Relaxed surfaces of ZnAl2S4 (I-4)

Miller indices refer to the conventional cell with roughly a = 5.3 Å, c = 10.2 Å. A slab's termination, or an adsorbate's site, needn't be the most stable one. Unless it was free, the lattice is the bulk crystal's, which may come from another functional.

A (101) slab (6 Al, 12 S and 3 Zn atoms), relaxed in r2SCAN+rVV10 with the first 7 atoms held:
21
Lattice="5.2786 0 0 -2.6393 5.7941 0 0 0 26.8392" pbc="T T F"
S 1.3 5.206 11.669
Zn 2.639 3.39 12.275
S 1.273 1.585 12.856
Al 0 5.686 13.449
S -1.3 3.961 14.102
Al 0 2.187 14.624
S 4.006 0.401 15.17
S 3.934 1.858 6.908
Zn 4.985 0.272 7.989
S 1.293 4.024 8.157
Al 2.716 2.315 8.632
S 1.42 0.608 9.46
Al -0.016 4.556 9.892
S 3.983 2.814 10.503
S 1.262 2.784 16.435
Zn 2.645 1.025 16.907
S -1.258 4.925 17.572
Al 0.025 3.162 18.27
S 3.928 1.471 18.885
Al 2.301 5.302 18.856
S 1.326 3.74 19.972

A (100) slab (8 Al, 16 S and 4 Zn atoms), relaxed in r2SCAN+rVV10:
28
Lattice="5.2786 0 0 0 10.3161 0 0 0 24.5907" pbc="T T F"
S 1.258 6.374 6.818
S 3.992 9.089 6.952
Al 0.041 7.676 8.045
Zn 2.334 5.581 8.537
Al 2.989 9.888 8.654
S 3.938 1.355 9.605
S 4.062 6.533 9.649
S 1.258 8.959 9.607
S 1.276 3.811 9.658
Al 5.251 5.145 10.946
Zn 0.042 0.037 11.006
Al 2.623 2.587 10.988
S 1.285 6.502 12.217
S 3.992 3.834 12.278
S 3.926 8.992 12.312
S 1.354 1.344 12.374
Zn 2.598 5.195 13.584
Al 0.017 7.745 13.603
Al 2.667 10.303 13.645
S 3.856 1.375 14.942
S 1.363 8.969 14.932
S 1.382 3.801 14.984
S 3.98 6.513 14.986
Al 4.929 4.73 15.936
Zn 0.306 0.423 16.054
Al 2.598 2.517 16.546
S 3.925 3.931 17.638
S 1.382 1.216 17.773

A (211) slab (10 Al, 20 S and 5 Zn atoms), relaxed in r2SCAN+rVV10 with the first 13 atoms held:
35
Lattice="6.3669 0 0 -0.1975 9.8094 0 0 0 25.2193" pbc="T T F"
S 4.016 9.018 10.701
Al 5.174 4.883 10.997
S 3.066 5.606 11.346
Zn 4.179 1.376 11.572
S 1.97 2.09 11.845
S 0.9 8.41 12.397
Al 1.991 4.173 12.723
S 6.204 4.801 13.002
Al 0.995 0.666 13.298
S 5.254 1.39 13.647
Zn 6.169 6.969 13.874
S 3.961 7.683 14.147
S 3.088 4.193 14.699
S 4.386 0.823 7.351
S 3.149 6.95 7.655
S 1.602 3.523 7.997
Al 3.382 2.423 8.424
Zn 0.157 1.739 8.476
Al 3.163 8.895 8.588
S 0.966 9.582 8.917
Zn 2.04 5.766 9.195
S 6.154 6.273 9.543
S 5.009 2.856 9.959
Al 6.16 8.353 10.442
Al 4.025 9.735 15.089
S 2.064 0.595 15.269
Al 2.994 6.255 15.643
S 0.862 6.997 15.963
Zn 2.161 2.705 16.319
S -0.047 3.412 16.678
Al 5.836 5.526 16.862
S 5.099 9.756 17.006
Al 4.806 1.982 17.519
S 3.973 6.245 17.623
S 3.031 2.709 18.397

A (121) slab (10 Al, 20 S and 5 Zn atoms), relaxed in r2SCAN+rVV10 with the first 13 atoms held:
35
Lattice="6.3669 0 0 0.1975 9.8094 0 0 0 25.9922" pbc="T T F"
S 1.113 5.686 11.044
Al 5.372 4.927 11.305
S 0.218 9.132 11.572
Zn 4.376 8.433 11.88
S 5.269 2.825 12.119
S 4.341 6.28 12.787
Al 2.188 5.637 13.031
S 3.103 0.093 13.345
Al 1.193 9.143 13.606
S 2.208 3.54 13.874
Zn 6.367 2.84 14.182
S 1.09 7.042 14.42
S 6.332 0.687 15.088
S 2.206 0.507 6.85
S 6.172 7.443 7.322
Zn 0.461 9.56 7.599
S 5.301 1.369 8.683
Al 4.608 7.104 8.693
Al 3.154 0.624 8.774
S 4.42 4.901 9.231
S 3.242 8.381 9.84
Zn 2.411 4.127 10.03
S 2.126 1.95 10.379
Al 6.305 1.407 10.691
Al 4.14 0.151 15.391
S 5.225 4.304 15.542
Al 3.134 3.459 15.948
S 4.287 7.831 16.204
Zn 2.09 7.2 16.627
S 3.163 1.478 16.846
Al 6.32 4.693 17.397
S 2.132 4.893 17.408
Al 5.636 7.558 17.943
S 1.1 8.612 18.088
S 5.235 5.659 18.987
